Relaxed structures from a DFT study of atomic H adsorbed on fluorinated rutile GeO2(110), with 5.6 terminal F and 5.6 bridging F per nm²

They can include metastable forms and reference structures, such as a clean host or a free molecule. Learned potentials proposed many of the starting structures, and made any amorphous part.

A slab (F24Ge48HO84, net moment 1 μB), relaxed in r2SCAN+rVV10 with the first 78 atoms held:
157
Lattice="10.6193 0 0 3.3333 10.0826 0 0 0 30" pbc="T T F"
F 0.001 0 5
F 2.326 1.68 5
F 4.652 3.361 5
F 6.977 5.042 5
F 9.302 6.722 5
F 11.627 8.402 5
F 6.473 0.841 5.663
F 8.798 2.521 5.663
F 11.123 4.201 5.662
F 2.83 5.882 5.662
F 5.155 7.562 5.662
F 7.481 9.243 5.663
Ge 0 0.001 6.717
Ge 2.326 1.681 6.717
Ge 4.651 3.361 6.717
Ge 6.977 5.042 6.717
Ge 9.302 6.722 6.717
Ge 11.627 8.403 6.717
O 8.725 0.173 6.83
O 4.22 1.508 6.831
O 11.05 1.853 6.83
O 6.546 3.189 6.831
O 2.756 3.534 6.83
O 8.871 4.869 6.831
O 5.082 5.214 6.83
O 11.197 6.55 6.83
O 7.407 6.895 6.83
O 2.903 8.23 6.83
O 9.733 8.575 6.83
O 5.228 9.91 6.83
Ge 5.31 0.001 6.934
Ge 7.635 1.681 6.933
Ge 9.961 3.361 6.933
Ge 1.667 5.042 6.933
Ge 3.992 6.722 6.933
Ge 6.318 8.403 6.933
O 6.473 0.841 8.081
O 8.798 2.521 8.082
O 11.123 4.201 8.081
O 2.829 5.882 8.081
O 5.155 7.562 8.081
O 7.48 9.243 8.081
O 0.001 0 8.687
O 2.326 1.681 8.687
O 4.651 3.361 8.687
O 6.977 5.042 8.687
O 9.302 6.722 8.687
O 11.628 8.402 8.687
Ge 1.163 0.841 9.883
Ge 3.489 2.521 9.883
Ge 5.814 4.201 9.883
Ge 8.139 5.882 9.883
Ge 10.465 7.562 9.883
Ge 12.79 9.243 9.883
O 8.341 0.704 9.957
Ge 6.473 0.841 10.008
O 4.604 0.977 9.957
O 10.666 2.385 9.957
Ge 8.798 2.521 10.009
O 6.93 2.657 9.957
O 2.373 4.065 9.957
Ge 11.123 4.201 10.009
O 9.255 4.338 9.958
O 4.698 5.745 9.957
Ge 2.83 5.882 10.008
O 11.581 6.018 9.957
O 7.023 7.426 9.957
Ge 5.155 7.562 10.008
O 3.287 7.699 9.958
O 9.349 9.106 9.957
Ge 7.481 9.243 10.008
O 5.612 9.379 9.957
O 0 0.001 11.112
O 2.326 1.681 11.112
O 4.651 3.361 11.112
O 6.976 5.042 11.112
O 9.302 6.722 11.112
O 11.627 8.403 11.112
O 6.481 0.847 11.887
O 8.803 2.524 11.898
O 11.123 4.201 11.899
O 2.83 5.882 11.9
O 5.146 7.555 11.895
O 7.477 9.24 11.883
Ge 0 0 12.987
Ge 2.324 1.681 12.983
Ge 4.652 3.363 12.984
Ge 6.976 5.042 12.987
Ge 9.302 6.72 12.983
Ge 11.629 8.403 12.984
Ge 5.316 0.004 13.073
O 8.751 0.139 13.061
O 4.197 1.54 13.054
Ge 7.647 1.689 13.112
O 11.076 1.815 13.063
O 6.522 3.224 13.06
Ge 9.963 3.363 13.128
O 2.785 3.495 13.064
O 8.843 4.905 13.062
Ge 1.667 5.041 13.121
O 5.109 5.179 13.064
O 11.168 6.588 13.063
Ge 3.989 6.719 13.133
O 7.431 6.86 13.055
O 2.878 8.267 13.063
Ge 6.302 8.391 13.091
O 9.756 8.543 13.054
O 5.203 9.943 13.055
O 6.471 0.839 14.312
O 8.792 2.517 14.344
O 11.122 4.201 14.334
O 2.83 5.883 14.337
O 5.166 7.57 14.343
O 7.478 9.241 14.287
O 2.328 1.669 14.937
O 4.66 3.354 14.938
O 6.975 5.048 14.95
O 9.292 6.727 14.937
O 11.623 8.412 14.938
O 3.34 10.079 14.949
Ge 1.158 0.852 16.093
Ge 3.474 2.539 16.071
Ge 5.808 4.206 16.09
Ge 8.149 5.873 16.093
Ge 10.477 7.542 16.071
Ge 7.481 9.243 16.141
Ge 12.793 9.236 16.09
O 8.34 0.66 16.245
Ge 6.474 0.841 16.215
O 4.573 0.997 16.186
O 10.687 2.349 16.206
O 6.888 2.67 16.245
O 2.396 4.034 16.189
O 9.228 4.369 16.207
O 4.728 5.715 16.21
O 11.558 6.05 16.189
O 3.267 7.736 16.211
O 9.358 9.071 16.185
Ge 8.8 2.522 16.311
Ge 11.124 4.202 16.296
Ge 2.829 5.882 16.297
O 7.072 7.425 16.261
Ge 5.153 7.561 16.316
O 5.627 9.425 16.262
F 0.005 0 17.373
F 2.337 1.693 17.37
F 4.638 3.345 17.367
F 6.978 5.046 17.373
F 9.317 6.729 17.37
F 11.608 8.395 17.367
F 6.286 0.705 18.044
F 8.777 2.505 18.036
F 11.126 4.202 18.018
F 2.829 5.88 18.02
F 5.182 7.581 18.042
F 7.704 9.404 18.137
H 8.538 10.006 18.244
